Relaxed point defects in MgO (P63/mmc)

Each is one defect in a periodic cell, named by the atoms that it adds and removes. Nearby atoms may have rearranged, and its site needn't be the most stable one. Unless it was free, the lattice is the bulk crystal's, which may come from another functional.

One interstitial Ag atom (AgMg36O36, charge -1), loosely relaxed in r2SCAN:
73
Lattice="5.2265 -3.0175 -8.371 0 6.0351 -8.371 5.2265 3.0175 8.371" pbc="T T T"
Ag 5.226 3.018 -16.716
Mg 5.229 0.993 -13.62
Mg 3.474 4.03 -13.618
Mg 6.982 4.032 -13.621
O 6.948 4.009 -11.55
O 5.231 1.034 -11.55
O 3.514 4.008 -11.547
Mg 5.228 1.083 -9.45
Mg 6.905 3.985 -9.45
O 5.23 -0.865 -9.447
O 3.476 2.009 -9.436
O 6.979 2.007 -9.435
Mg 3.55 3.988 -9.448
O 1.859 4.963 -9.446
O 5.228 5.041 -9.436
O 8.591 4.958 -9.447
Mg 5.232 -0.844 -7.278
O 5.232 1.089 -7.32
Mg 3.48 2.008 -7.324
Mg 6.978 2.009 -7.321
O 3.56 3.982 -7.32
O 6.9 3.981 -7.32
Mg 1.883 4.949 -7.276
Mg 8.574 4.947 -7.277
Mg 5.228 5.038 -7.323
O 5.228 -0.964 -5.256
O 1.776 5.013 -5.254
O 8.677 5.008 -5.256
Mg 1.75 1.01 -5.206
Mg 5.228 1.041 -5.222
Mg 8.709 1.01 -5.202
O 3.486 2.015 -5.224
O 6.97 2.012 -5.223
Mg 3.514 4.008 -5.223
Mg 6.94 4.006 -5.221
O 5.226 5.028 -5.224
Mg 5.227 7.035 -5.204
Mg 5.229 -0.999 -3.174
O 5.231 1.008 -3.153
Mg 3.513 2.026 -3.154
Mg 6.944 2.029 -3.153
O 3.489 4.022 -3.153
O 6.969 4.022 -3.153
Mg 1.75 5.027 -3.172
Mg 5.228 4.999 -3.154
Mg 8.707 5.025 -3.174
O 1.776 1.026 -3.123
O 8.681 1.022 -3.118
O 5.23 7.004 -3.122
Mg 5.227 0.999 -1.055
Mg 1.875 1.08 -1.098
Mg 8.583 1.084 -1.096
O 3.552 2.053 -1.058
O 6.901 2.051 -1.058
Mg 3.48 4.027 -1.055
Mg 6.977 4.027 -1.055
O 5.226 4.951 -1.058
Mg 5.23 6.89 -1.098
O 5.232 0.996 1.058
O 1.873 1.077 1.071
O 8.595 1.076 1.072
Mg 6.907 2.049 1.071
Mg 3.555 2.05 1.071
O 3.479 4.029 1.059
O 6.981 4.027 1.057
Mg 5.231 4.952 1.07
O 5.233 6.896 1.072
O 3.51 2.029 3.172
O 6.942 2.028 3.171
O 5.227 5.001 3.172
Mg 3.477 2.004 5.244
Mg 6.983 2.007 5.242
Mg 5.227 5.042 5.243

One interstitial Ag atom (AgMg36O36, atomic moments summing to 0.6 μB), relaxed in r2SCAN:
73
Lattice="5.2265 -3.0175 -8.371 0 6.0351 -8.371 5.2265 3.0175 8.371" pbc="T T T"
Ag 5.228 3.018 -16.728
Mg 5.229 0.992 -13.612
Mg 3.475 4.03 -13.611
Mg 6.983 4.031 -13.612
O 5.23 1.029 -11.539
O 3.508 4.012 -11.539
O 6.952 4.012 -11.539
O 5.228 -0.898 -9.436
Mg 5.228 1.07 -9.445
O 3.479 2.009 -9.432
O 6.978 2.008 -9.432
Mg 3.54 3.993 -9.445
Mg 6.915 3.992 -9.444
O 1.833 4.978 -9.436
O 5.228 5.038 -9.432
O 8.619 4.976 -9.436
Mg 5.228 -0.842 -7.266
O 5.231 1.083 -7.321
Mg 3.48 2.009 -7.323
Mg 6.978 2.008 -7.322
O 3.554 3.986 -7.321
O 6.905 3.984 -7.321
Mg 1.885 4.948 -7.266
Mg 8.571 4.948 -7.266
Mg 5.229 5.037 -7.323
O 5.229 -0.976 -5.252
O 1.768 5.016 -5.252
O 8.687 5.015 -5.252
Mg 1.752 1.011 -5.214
Mg 5.228 1.038 -5.218
Mg 8.706 1.01 -5.213
O 3.488 2.014 -5.226
O 6.969 2.013 -5.225
Mg 3.513 4.008 -5.218
Mg 6.943 4.008 -5.217
O 5.227 5.028 -5.226
Mg 5.229 7.033 -5.213
Mg 5.229 -0.996 -3.164
O 5.23 1.009 -3.151
Mg 3.513 2.027 -3.158
Mg 6.946 2.027 -3.158
O 3.49 4.023 -3.152
O 6.97 4.022 -3.151
Mg 1.752 5.025 -3.164
Mg 5.229 5 -3.158
Mg 8.706 5.025 -3.164
O 1.769 1.021 -3.125
O 8.69 1.019 -3.125
O 5.229 7.013 -3.125
Mg 5.228 0.999 -1.055
Mg 1.881 1.084 -1.11
Mg 8.577 1.085 -1.109
O 6.906 2.05 -1.056
O 3.55 2.05 -1.056
Mg 3.481 4.027 -1.055
Mg 6.977 4.028 -1.054
O 5.227 4.955 -1.056
Mg 5.229 6.884 -1.11
O 5.23 0.998 1.054
O 1.841 1.061 1.06
O 8.621 1.059 1.061
Mg 3.543 2.044 1.067
Mg 6.917 2.044 1.067
O 3.48 4.027 1.055
O 6.979 4.027 1.054
Mg 5.229 4.965 1.067
O 5.229 6.931 1.061
O 3.506 2.024 3.163
O 6.95 2.024 3.162
O 5.227 5.006 3.163
Mg 3.475 2.005 5.236
Mg 6.983 2.006 5.234
Mg 5.229 5.043 5.235

One interstitial Ag atom (AgMg78O78, charge +1), relaxed in r2SCAN:
157
Lattice="3.4844 0 12.5564 8.7109 9.0526 4.1855 -8.7109 9.0526 -4.1855" pbc="T T T"
Mg -6.805 7.956 -3.067
O -6.902 10.099 -3.14
O -6.942 8.037 -1.06
Mg -3.494 4.05 -1.047
Mg -5.18 7.018 -1.014
O -3.476 8.053 -1.036
Mg -6.953 10.069 -1.044
Mg -3.478 10.054 -1.038
O -5.213 11.068 -1.045
O -3.486 14.064 -1.046
Mg 1.763 5.066 1.049
O 1.743 7.059 1.044
Mg 0 8.052 1.046
O -0.002 10.059 1.045
Mg -1.744 11.053 1.049
Mg 1.738 11.051 1.041
O -1.755 13.061 1.048
O 1.757 13.058 1.043
O 0.002 16.016 1.045
Mg 0.002 2.202 1.117
O 0 4.126 1.056
Mg -1.763 5.068 1.053
O -5.22 7.04 1.057
O -1.747 7.062 1.055
Mg -3.481 8.057 1.061
O -3.49 10.06 1.059
Mg -5.227 11.06 1.052
Mg 0.002 14.009 1.053
O 0.002 2.043 3.123
Mg 3.48 4.023 3.145
O -1.752 5.044 3.145
O 1.755 5.044 3.144
Mg 5.165 7.005 3.13
Mg -1.743 7.052 3.145
Mg 1.734 7.051 3.139
O -0.004 8.049 3.138
O 3.47 8.054 3.138
Mg -3.481 10.065 3.145
Mg 0.002 10.054 3.132
Mg 3.449 10.055 3.134
O -1.738 11.065 3.141
O 1.73 11.063 3.136
O 5.145 11.11 3.13
Mg -1.746 13.076 3.139
Mg 1.747 13.066 3.142
O 0.003 14.068 3.135
O 3.477 14.079 3.146
Mg 0.004 16.076 3.139
Mg 0.003 4.084 3.168
O -3.493 8.054 3.16
Ag 8.711 9.053 4.202
O 1.737 1.002 5.222
Mg -0.001 2.021 5.227
O 0.003 4.032 5.23
O 3.472 4.008 5.239
Mg -1.747 5.028 5.231
Mg 1.749 5.036 5.238
Mg 5.208 4.992 5.237
O -1.733 7.038 5.236
O 1.73 7.039 5.233
O 5.14 6.988 5.241
Mg -3.473 8.041 5.232
Mg 0.004 8.05 5.227
Mg 3.447 8.05 5.236
O -3.463 10.075 5.249
O 0.009 10.054 5.227
O 3.471 10.053 5.231
O 6.905 10.094 5.231
Mg -1.695 11.092 5.204
Mg 1.74 11.064 5.23
Mg 5.168 11.097 5.24
O -1.736 13.092 5.227
O 1.742 13.072 5.231
O 5.226 13.093 5.235
Mg 0.009 14.085 5.226
Mg 3.477 14.078 5.241
O 0.007 16.102 5.215
Mg 1.751 17.098 5.235
Mg 6.806 7.948 5.302
Mg 1.734 1.007 7.321
O 3.477 2.003 7.341
Mg 0.008 4.027 7.316
Mg 3.475 4.019 7.33
O -1.741 5.013 7.321
O 1.742 5.033 7.325
O 5.22 5.013 7.33
Mg -1.684 7.009 7.316
Mg 1.744 7.042 7.327
O -3.424 8.013 7.327
O 6.946 8.029 7.306
O 0.013 8.053 7.325
O 3.474 8.052 7.329
Mg 0.036 10.056 7.32
Mg 3.48 10.056 7.329
Mg 6.957 10.065 7.324
Mg -3.326 10.154 7.256
O -1.658 11.116 7.315
O 1.754 11.066 7.323
O 5.217 11.068 7.321
Mg -1.724 13.112 7.319
Mg 1.735 13.07 7.319
Mg 5.231 13.078 7.325
O 0.012 14.098 7.318
O 3.481 14.074 7.326
Mg 3.485 16.085 7.33
O 1.747 17.103 7.334
Mg 5.178 7.012 7.353
Mg 3.481 2.028 9.417
O 0.008 4.025 9.411
O 3.481 4.036 9.422
Mg 1.738 5.039 9.415
Mg 5.231 5.029 9.418
O -1.657 6.994 9.426
O 1.755 7.042 9.42
O 5.222 7.04 9.415
Mg 6.965 8.04 9.411
Mg 0.036 8.05 9.423
Mg 3.482 8.052 9.424
O 0.015 10.052 9.418
O 3.489 10.057 9.418
O 6.978 10.052 9.395
Mg -1.679 11.101 9.425
Mg 1.75 11.055 9.418
Mg 5.228 11.054 9.412
O 1.73 13.062 9.413
O 5.236 13.062 9.412
Mg 3.482 14.023 9.389
Mg 0.005 14.082 9.412
O 3.483 16.064 9.433
Mg 3.483 15.909 11.441
O 3.482 2.086 11.514
Mg 3.482 4.096 11.503
O 1.728 5.047 11.513
O 5.24 5.044 11.508
Mg 8.712 7.045 11.504
Mg 1.747 7.054 11.515
Mg 5.229 7.053 11.507
O 3.487 8.046 11.511
O 6.975 8.046 11.497
Mg 6.966 10.049 11.495
Mg 3.485 10.054 11.51
O 1.742 11.048 11.513
O 5.232 11.044 11.502
O 8.705 11.065 11.499
Mg 1.722 13.041 11.507
Mg 5.247 13.038 11.503
O 3.485 13.983 11.5
O 6.971 4.042 13.602
O 8.698 7.037 13.601
Mg 10.438 8.037 13.6
Mg 6.963 8.052 13.594
O 6.961 10.053 13.592
O 10.428 10.068 13.616
Mg 8.666 11.086 13.571
Mg 6.979 14.054 13.603
Mg 10.295 10.147 15.625
O 10.39 8.008 15.698

One interstitial Ag atom (AgMg78O78, charge +2, atomic moments summing to 0.9 μB), relaxed in r2SCAN:
157
Lattice="3.4844 0 12.5564 8.7109 9.0526 4.1855 -8.7109 9.0526 -4.1855" pbc="T T T"
O -6.916 10.097 -3.144
Mg -6.807 7.975 -3.015
O -5.213 11.067 -1.053
Mg -3.491 4.049 -1.049
Mg -5.182 7.012 -1.001
O -6.952 8.043 -1.045
O -3.489 8.053 -1.041
Mg -6.945 10.075 -1.013
Mg -3.469 10.056 -1.041
O -3.484 14.06 -1.047
Ag 0 0 0
O 1.732 7.061 1.048
Mg -0.01 8.055 1.046
O 0.005 10.06 1.047
Mg 1.746 11.047 1.043
Mg -1.734 11.054 1.045
O -1.752 13.068 1.046
O 1.758 13.058 1.043
Mg 0.008 14.002 1.049
O -0.004 16.061 1.031
Mg 0.059 2.224 1.145
O -0.003 4.129 1.055
Mg -1.764 5.079 1.053
Mg 1.764 5.074 1.053
O -5.223 7.033 1.057
O -1.759 7.068 1.053
Mg -3.489 8.063 1.054
O -3.486 10.067 1.051
Mg -5.222 11.064 1.051
O 0.012 2.049 3.128
Mg 3.475 4.028 3.144
O 1.75 5.048 3.146
Mg 5.146 6.997 3.129
Mg -1.766 7.065 3.141
Mg 1.719 7.056 3.143
O -0.027 8.045 3.15
O 3.462 8.051 3.141
Mg -3.471 10.079 3.128
Mg 0.01 10.052 3.132
Mg 3.454 10.052 3.132
O -1.728 11.07 3.138
O 1.74 11.062 3.137
O 5.168 11.099 3.138
Mg -1.747 13.082 3.136
Mg 1.749 13.064 3.141
O 0.006 14.085 3.12
O 3.481 14.078 3.144
Mg -0.003 4.101 3.181
O -1.755 5.062 3.153
O -3.513 8.067 3.154
Mg 0.001 16.08 3.171
O 1.74 1.005 5.227
Mg 0.005 2.035 5.241
O -0.009 4.046 5.236
O 3.466 4.008 5.236
Mg -1.762 5.04 5.238
Mg 1.746 5.04 5.242
Mg 5.203 4.983 5.236
O 1.71 7.042 5.238
O 5.128 6.979 5.238
Mg 3.433 8.043 5.237
Mg -3.516 8.068 5.197
Mg -0.016 8.056 5.234
O 3.496 10.048 5.227
O 7.03 10.019 5.189
O 0.018 10.057 5.229
Mg -1.676 11.102 5.193
Mg 1.754 11.06 5.228
Mg 5.189 11.087 5.223
O -1.729 13.098 5.225
O 1.742 13.07 5.226
O 5.239 13.078 5.232
Mg 0.015 14.086 5.231
Mg 3.482 14.068 5.239
O 0.002 16.101 5.222
Mg 1.748 17.096 5.245
O -1.792 7.069 5.274
Mg 6.799 7.895 5.318
O -3.459 10.088 5.251
Mg -3.315 10.21 7.238
Mg 1.736 1.009 7.311
O 3.482 2.004 7.335
Mg 0.002 4.038 7.318
Mg 3.47 4.019 7.326
O -1.755 5.027 7.324
O 1.742 5.035 7.33
O 5.213 5.007 7.332
Mg -1.704 7.019 7.334
Mg 1.73 7.045 7.329
O 3.467 8.048 7.327
O 6.943 8.017 7.306
O -0.011 8.057 7.329
Mg 3.5 10.05 7.322
Mg 0.052 10.062 7.32
O 5.277 11.036 7.282
O -1.643 11.126 7.319
O 1.775 11.063 7.319
Mg -1.719 13.123 7.32
Mg 1.738 13.065 7.315
Mg 5.246 13.065 7.318
O 0.018 14.098 7.321
O 3.493 14.059 7.32
Mg 3.48 16.071 7.315
O 1.744 17.1 7.33
Mg 5.16 7.003 7.363
O -3.546 8.086 7.367
Mg 7.001 10.037 7.36
Mg 3.484 2.025 9.385
O 0.003 4.028 9.413
O 3.478 4.021 9.436
Mg 1.736 5.041 9.415
Mg 5.232 5.024 9.421
O -1.684 7.007 9.418
O 1.744 7.044 9.419
O 5.212 7.035 9.418
Mg 6.955 8.026 9.428
Mg 0.03 8.054 9.425
Mg 3.474 8.053 9.425
O 6.997 10.039 9.403
O 0.022 10.054 9.416
O 3.511 10.061 9.407
Mg 1.766 11.05 9.413
Mg 5.251 11.04 9.416
Mg -1.662 11.108 9.427
O 5.239 13.043 9.404
O 1.734 13.058 9.41
Mg 3.488 14.004 9.375
Mg 0.01 14.078 9.412
O 3.472 16.057 9.428
Mg 3.425 15.882 11.412
O 3.489 2.045 11.526
Mg 3.477 4.103 11.507
O 1.727 5.048 11.513
O 5.236 5.037 11.511
Mg 8.707 7.041 11.505
Mg 1.739 7.059 11.513
Mg 5.218 7.051 11.511
O 3.48 8.046 11.51
O 6.97 8.038 11.505
Mg 6.974 10.042 11.502
Mg 3.494 10.05 11.51
O 1.752 11.044 11.509
O 5.243 11.037 11.503
O 8.708 11.072 11.5
Mg 1.72 13.032 11.503
Mg 5.248 13.026 11.503
O 3.487 13.976 11.501
O 6.968 4.045 13.603
O 8.697 7.039 13.609
Mg 6.953 8.05 13.597
Mg 10.429 8.03 13.57
O 6.974 10.052 13.597
O 10.436 10.062 13.601
Mg 8.666 11.093 13.558
Mg 6.975 14.056 13.606
Mg 10.292 10.13 15.571
O 10.4 8.008 15.7
